Relaxed surfaces of AsGe3Cu4O12 (Pmm2)

Miller indices refer to the conventional cell with roughly a = 8.6 Å, b = 5.9 Å, c = 4.8 Å. A slab's termination, or an adsorbate's site, needn't be the most stable one. Unless it was free, the lattice is the bulk crystal's, which may come from another functional.

A (001) slab (4 As, 16 Cu, 12 Ge and 48 O atoms), relaxed in RPBE with the first 40 atoms held:
80
Lattice="10.4307 0 0 -3.6873 9.7573 0 0 0 25.2532" pbc="T T F"
O 0.821 1.188 5.736
O 2.551 3.691 5.736
O 4.193 6.066 5.736
O 5.923 8.569 5.736
As 0 0 6.755
Ge 1.686 2.439 6.811
As 3.372 4.879 6.755
Ge 5.058 7.318 6.811
O 9.244 0.82 7.701
O 2.927 1.582 7.727
O 0.445 3.297 7.727
O 4.558 4.059 7.701
O 2.185 5.699 7.701
O 6.298 6.46 7.727
O 3.817 8.176 7.727
O -2.501 8.937 7.701
Cu 7.767 0.026 8.876
Cu 4.338 2.396 8.876
Cu 9.465 2.482 8.876
Cu 0.708 4.905 8.876
Cu 6.035 4.852 8.876
Cu -2.721 7.275 8.876
Cu 2.406 7.361 8.876
Cu -1.024 9.731 8.876
O 4.018 0.828 10.027
O 8.101 1.61 9.991
O 5.702 3.268 9.991
O -0.646 4.051 10.027
O 7.389 5.706 10.027
O 1.042 6.489 9.991
O -1.357 8.147 9.991
O 2.726 8.93 10.027
O 0.822 1.189 10.702
O 2.55 3.69 10.702
O 4.193 6.067 10.702
O 5.922 8.569 10.702
Ge 5.215 0 11.028
Ge 6.901 2.439 10.995
Ge -1.844 4.879 11.028
Ge -0.158 7.318 10.995
As 0 0 11.771
Ge 1.686 2.439 11.832
As 3.372 4.879 11.771
Ge 5.058 7.318 11.832
O 6.066 1.231 12.045
O 7.737 3.648 12.045
O -0.993 6.109 12.045
O 0.678 8.527 12.045
O 9.28 0.795 12.775
O 2.878 1.615 12.836
O 0.494 3.263 12.836
O 4.522 4.084 12.775
O 2.221 5.674 12.775
O 6.25 6.494 12.836
O 3.865 8.142 12.836
O -2.537 8.962 12.775
Cu 7.803 0.011 13.963
Cu 4.311 2.424 13.963
Cu 9.491 2.454 13.963
Cu 0.744 4.89 13.963
Cu 6 4.867 13.963
Cu -2.748 7.303 13.963
Cu 2.432 7.333 13.963
Cu -1.059 9.746 13.963
O 8.118 1.598 15.028
O 5.684 3.28 15.028
O 1.059 6.477 15.028
O -1.375 8.159 15.028
O 3.999 0.841 15.059
O -0.627 4.038 15.059
O 7.37 5.72 15.059
O 2.745 8.916 15.059
Ge 5.215 0 16.074
Ge 6.901 2.439 16.052
Ge -1.844 4.879 16.074
Ge -0.158 7.318 16.052
O 6.064 1.227 17.069
O 7.739 3.651 17.069
O -0.995 6.106 17.069
O 0.68 8.53 17.069

A (001) slab with O added as an adsorbate (4 As, 16 Cu, 12 Ge and 49 O atoms, net moment 0.7 μB), relaxed in RPBE with the first 40 atoms held:
81
Lattice="10.4307 0 0 -3.6873 9.7573 0 0 0 25.2532" pbc="T T F"
O 6.064 1.227 5.752
O 7.739 3.651 5.752
O -0.995 6.106 5.752
O 0.68 8.53 5.752
Ge 5.215 0 6.746
Ge -1.844 4.879 6.746
Ge 6.901 2.439 6.769
Ge -0.158 7.318 6.769
O 3.997 0.842 7.758
O 8.121 1.597 7.79
O 5.682 3.282 7.79
O -0.625 4.036 7.758
O 7.368 5.721 7.758
O 1.062 6.475 7.79
O -1.377 8.161 7.79
O 2.747 8.915 7.758
Cu 7.796 0.011 8.863
Cu 4.313 2.418 8.863
Cu 9.489 2.461 8.863
Cu 0.737 4.889 8.863
Cu 6.006 4.868 8.863
Cu -2.746 7.297 8.863
Cu 2.43 7.339 8.863
Cu -1.053 9.747 8.863
O 2.893 1.605 10.023
O 0.479 3.273 10.023
O 6.264 6.484 10.023
O 3.851 8.152 10.023
O 9.27 0.802 10.053
O 4.533 4.076 10.053
O 2.211 5.681 10.053
O -2.526 8.955 10.053
O 6.066 1.231 10.702
O 7.736 3.647 10.702
O -0.993 6.11 10.702
O 0.677 8.526 10.702
As 0 0 11.022
Ge 1.686 2.439 10.977
As 3.372 4.879 11.022
Ge 5.058 7.318 10.977
Ge 6.889 2.448 11.778
Ge -1.824 4.863 11.773
Ge -0.139 7.305 11.793
Ge 1.55 9.744 11.773
O 0.826 1.18 12.042
O 2.554 3.694 12.048
O 4.191 6.063 12.048
O 5.932 8.567 12.042
O 4.036 0.793 12.833
O 8.106 1.607 12.76
O 7.428 5.701 12.833
O -1.337 8.133 12.835
O 5.719 3.256 12.862
O -0.673 4.034 12.863
O 1.031 6.496 12.869
O 2.732 8.961 12.863
Cu 7.754 0.137 14.028
Cu 4.331 2.391 13.952
Cu 9.357 2.455 14.028
Cu 0.721 4.877 13.98
Cu 6.038 4.86 13.952
Cu -2.679 7.284 13.972
Cu 2.437 7.359 13.98
Cu -1.017 9.689 13.972
O 2.91 1.556 15.031
O 6.317 6.485 15.031
O 8.938 1.031 15.107
O 0.423 3.233 15.072
O 4.564 4.054 15.065
O 2.202 5.687 15.077
O 3.869 8.219 15.072
O -2.497 8.934 15.069
Ge 1.63 2.324 16.006
As 3.385 4.87 16.036
Ge 5.145 7.411 16.006
As -2.707 9.079 16.827
O 2.556 3.659 16.987
O 4.224 6.073 16.987
O 0.909 1.105 17.118
O 6.031 8.516 17.118
O -1.617 8.327 17.776

A (001) slab (4 As, 16 Cu, 12 Ge and 48 O atoms, net moment 0.6 μB), relaxed in RPBE with the first 40 atoms held:
80
Lattice="10.4307 0 0 -3.6873 9.7573 0 0 0 25.2532" pbc="T T F"
O 6.064 1.227 5.752
O 7.739 3.651 5.752
O -0.995 6.106 5.752
O 0.68 8.53 5.752
Ge 5.215 0 6.746
Ge -1.844 4.879 6.746
Ge 6.901 2.439 6.769
Ge -0.158 7.318 6.769
O 3.997 0.842 7.758
O 8.121 1.597 7.79
O 5.682 3.282 7.79
O -0.625 4.036 7.758
O 7.368 5.721 7.758
O 1.062 6.475 7.79
O -1.377 8.161 7.79
O 2.747 8.915 7.758
Cu 7.796 0.011 8.863
Cu 4.313 2.418 8.863
Cu 9.489 2.461 8.863
Cu 0.737 4.889 8.863
Cu 6.006 4.868 8.863
Cu -2.746 7.297 8.863
Cu 2.43 7.339 8.863
Cu -1.053 9.747 8.863
O 2.893 1.605 10.023
O 0.479 3.273 10.023
O 6.264 6.484 10.023
O 3.851 8.152 10.023
O 9.27 0.802 10.053
O 4.533 4.076 10.053
O 2.211 5.681 10.053
O -2.526 8.955 10.053
O 6.066 1.231 10.702
O 7.736 3.647 10.702
O -0.993 6.11 10.702
O 0.677 8.526 10.702
As 0 0 11.022
Ge 1.686 2.439 10.977
As 3.372 4.879 11.022
Ge 5.058 7.318 10.977
Ge 6.888 2.448 11.777
Ge -1.832 4.87 11.774
Ge -0.141 7.306 11.794
Ge 1.541 9.749 11.774
O 0.824 1.181 12.041
O 2.554 3.694 12.049
O 4.191 6.063 12.049
O 5.93 8.569 12.041
O 4.019 0.791 12.83
O 8.1 1.611 12.769
O 7.424 5.718 12.83
O 5.713 3.26 12.852
O -0.683 4.04 12.867
O 1.035 6.494 12.862
O -1.33 8.128 12.854
O 2.722 8.968 12.867
Cu 4.308 2.405 13.925
Cu 6.017 4.877 13.925
Cu 7.8 0.104 13.995
Cu 9.403 2.424 13.995
Cu 0.715 4.882 13.979
Cu -2.635 7.262 14.026
Cu 2.429 7.363 13.979
Cu -0.981 9.655 14.026
O 9.108 0.914 15
O 2.914 1.563 15.023
O 4.526 4.081 15.022
O 6.312 6.479 15.023
O 0.423 3.233 15.068
O 2.159 5.717 15.108
O 3.869 8.219 15.068
O -2.199 8.729 15.298
Ge 1.626 2.314 16.007
As 3.366 4.883 16.026
Ge 5.154 7.419 16.007
O 2.555 3.669 16.981
O 4.215 6.07 16.981
As -2.596 9.003 17.035
O 0.991 1.098 17.143
O 6.066 8.442 17.143

A (001) slab with O2H added as an adsorbate (4 As, 16 Cu, 12 Ge, 1 H and 50 O atoms, net moment 0.4 μB), relaxed in RPBE with the first 40 atoms held:
83
Lattice="10.4307 0 0 -3.6873 9.7573 0 0 0 25.2532" pbc="T T F"
O 0.821 1.188 5.736
O 2.551 3.691 5.736
O 4.193 6.066 5.736
O 5.923 8.569 5.736
As 0 0 6.755
Ge 1.686 2.439 6.811
As 3.372 4.879 6.755
Ge 5.058 7.318 6.811
O 9.244 0.82 7.701
O 2.927 1.582 7.727
O 0.445 3.297 7.727
O 4.558 4.059 7.701
O 2.185 5.699 7.701
O 6.298 6.46 7.727
O 3.817 8.176 7.727
O -2.501 8.937 7.701
Cu 7.767 0.026 8.876
Cu 4.338 2.396 8.876
Cu 9.465 2.482 8.876
Cu 0.708 4.905 8.876
Cu 6.035 4.852 8.876
Cu -2.721 7.275 8.876
Cu 2.406 7.361 8.876
Cu -1.024 9.731 8.876
O 4.018 0.828 10.027
O 8.101 1.61 9.991
O 5.702 3.268 9.991
O -0.646 4.051 10.027
O 7.389 5.706 10.027
O 1.042 6.489 9.991
O -1.357 8.147 9.991
O 2.726 8.93 10.027
O 0.822 1.189 10.702
O 2.55 3.69 10.702
O 4.193 6.067 10.702
O 5.922 8.569 10.702
Ge 5.215 0 11.028
Ge 6.901 2.439 10.995
Ge -1.844 4.879 11.028
Ge -0.158 7.318 10.995
As 10.404 0.015 11.77
As 3.368 4.879 11.76
Ge 5.038 7.349 11.821
Ge 1.698 2.425 11.861
O 6.059 1.235 12.04
O 7.711 3.667 12.028
O -0.979 6.1 12.039
O 0.694 8.515 12.035
O 9.236 0.808 12.686
O -2.516 8.943 12.685
O 2.944 1.571 12.781
O 4.529 4.092 12.757
O 2.238 5.7 12.765
O 6.222 6.531 12.843
O 3.859 8.194 12.831
O 0.594 3.203 12.978
Cu 4.347 2.416 13.909
Cu 0.711 4.942 13.909
Cu 2.531 0.063 14.022
Cu 7.888 0.072 13.965
Cu 5.968 4.922 13.97
Cu 2.469 7.359 13.965
Cu 7.625 7.383 13.974
Cu -0.477 2.34 14.651
O -0.826 4.245 14.887
O -1.245 8.091 14.89
O 4.011 0.865 15.034
O 5.708 3.293 14.982
O 2.79 8.98 15.029
O 0.609 0.857 15.146
O 8.167 1.612 15.128
O 1.157 6.451 15.061
O 7.206 5.883 15.155
O 6.576 9.434 15.488
Ge 5.238 0.043 16.045
Ge 6.912 2.482 16.047
Ge -0.095 7.321 16.018
Ge 8.492 5.01 16.052
H 6.401 9.575 16.44
O 7.718 3.734 17.05
O 0.717 8.555 17.03
O 6.038 1.285 17.063
O -1.002 6.172 17.051

A (001) slab with O2H added as an adsorbate (4 As, 16 Cu, 12 Ge, 1 H and 50 O atoms, net moment 0.3 μB), relaxed in RPBE with the first 40 atoms held:
83
Lattice="10.4307 0 0 -3.6873 9.7573 0 0 0 25.2532" pbc="T T F"
O 6.064 1.227 5.752
O 7.739 3.651 5.752
O -0.995 6.106 5.752
O 0.68 8.53 5.752
Ge 5.215 0 6.746
Ge -1.844 4.879 6.746
Ge 6.901 2.439 6.769
Ge -0.158 7.318 6.769
O 3.997 0.842 7.758
O 8.121 1.597 7.79
O 5.682 3.282 7.79
O -0.625 4.036 7.758
O 7.368 5.721 7.758
O 1.062 6.475 7.79
O -1.377 8.161 7.79
O 2.747 8.915 7.758
Cu 7.796 0.011 8.863
Cu 4.313 2.418 8.863
Cu 9.489 2.461 8.863
Cu 0.737 4.889 8.863
Cu 6.006 4.868 8.863
Cu -2.746 7.297 8.863
Cu 2.43 7.339 8.863
Cu -1.053 9.747 8.863
O 2.893 1.605 10.023
O 0.479 3.273 10.023
O 6.264 6.484 10.023
O 3.851 8.152 10.023
O 9.27 0.802 10.053
O 4.533 4.076 10.053
O 2.211 5.681 10.053
O -2.526 8.955 10.053
O 6.066 1.231 10.702
O 7.736 3.647 10.702
O -0.993 6.11 10.702
O 0.677 8.526 10.702
As 0 0 11.022
Ge 1.686 2.439 10.977
As 3.372 4.879 11.022
Ge 5.058 7.318 10.977
Ge 5.178 0.024 11.759
Ge 6.877 2.454 11.788
Ge -1.834 4.878 11.768
Ge -0.14 7.302 11.8
O 0.803 1.193 12.034
O 2.555 3.694 12.047
O 4.196 6.061 12.047
O 5.921 8.572 12.043
O 3.975 0.833 12.796
O 5.683 3.279 12.837
O -0.649 4.034 12.811
O 1.074 6.456 12.813
O 8.031 1.65 12.896
O 7.444 5.706 12.859
O -1.264 8.124 12.909
O 2.662 8.974 12.851
Cu 0.786 4.835 13.889
Cu 6.036 4.859 13.947
Cu -2.751 7.37 13.925
Cu 7.645 0.11 14.036
Cu 4.365 2.352 13.971
Cu 9.441 2.478 13.972
Cu 2.331 7.387 13.988
Cu -0.462 9.39 14.276
O -2.931 9.188 14.798
O 0.653 3.116 14.896
O 2.245 5.634 15.037
O 6.253 6.51 15.035
O 4.611 4.018 15.13
O 3.75 8.205 15.104
O 8.929 1.041 15.347
O 3.175 1.439 15.262
O -0.027 8.264 15.747
O -0.777 7.027 15.808
As 10.225 0.1 16.009
Ge 1.806 2.293 15.96
As 3.388 4.83 16.038
Ge 5.008 7.335 15.984
H -1.202 7.114 16.684
O 0.791 1.153 17.018
O 2.548 3.652 17.033
O 4.18 6.046 17.042
O 5.852 8.597 17.052

A (001) slab (4 As, 16 Cu, 12 Ge and 48 O atoms), relaxed in RPBE with the first 40 atoms held:
80
Lattice="10.4307 0 0 -3.6873 9.7573 0 0 0 25.2532" pbc="T T F"
O 6.064 1.227 5.752
O 7.739 3.651 5.752
O -0.995 6.106 5.752
O 0.68 8.53 5.752
Ge 5.215 0 6.746
Ge -1.844 4.879 6.746
Ge 6.901 2.439 6.769
Ge -0.158 7.318 6.769
O 3.997 0.842 7.758
O 8.121 1.597 7.79
O 5.682 3.282 7.79
O -0.625 4.036 7.758
O 7.368 5.721 7.758
O 1.062 6.475 7.79
O -1.377 8.161 7.79
O 2.747 8.915 7.758
Cu 7.796 0.011 8.863
Cu 4.313 2.418 8.863
Cu 9.489 2.461 8.863
Cu 0.737 4.889 8.863
Cu 6.006 4.868 8.863
Cu -2.746 7.297 8.863
Cu 2.43 7.339 8.863
Cu -1.053 9.747 8.863
O 2.893 1.605 10.023
O 0.479 3.273 10.023
O 6.264 6.484 10.023
O 3.851 8.152 10.023
O 9.27 0.802 10.053
O 4.533 4.076 10.053
O 2.211 5.681 10.053
O -2.526 8.955 10.053
O 6.066 1.231 10.702
O 7.736 3.647 10.702
O -0.993 6.11 10.702
O 0.677 8.526 10.702
As 0 0 11.022
Ge 1.686 2.439 10.977
As 3.372 4.879 11.022
Ge 5.058 7.318 10.977
Ge 5.216 0 11.758
Ge 6.9 2.44 11.795
Ge 8.585 4.88 11.759
Ge -0.161 7.321 11.795
O 0.818 1.186 12.052
O 2.553 3.694 12.052
O 4.19 6.064 12.052
O 5.923 8.573 12.052
O 4.037 0.817 12.822
O -0.67 4.067 12.827
O 7.402 5.698 12.818
O 2.708 8.941 12.821
O 8.079 1.625 12.871
O 5.722 3.255 12.872
O 1.013 6.508 12.877
O -1.344 8.139 12.865
Cu 7.756 0.034 13.962
Cu 4.345 2.392 13.961
Cu 9.452 2.491 13.964
Cu 6.043 4.849 13.96
Cu 0.697 4.912 13.963
Cu -2.72 7.275 13.955
Cu 2.396 7.368 13.962
Cu -1.021 9.731 13.956
O 9.238 0.825 15.132
O 2.922 1.585 15.097
O 0.443 3.299 15.104
O 4.566 4.054 15.135
O 2.193 5.693 15.122
O 6.29 6.467 15.094
O 3.81 8.18 15.105
O -2.509 8.943 15.121
Ge 1.684 2.442 16.018
Ge 5.053 7.321 16.017
As 10.426 0.004 16.073
As 3.376 4.876 16.074
O 0.821 1.188 17.092
O 2.551 3.691 17.093
O 4.192 6.067 17.092
O 5.92 8.571 17.092
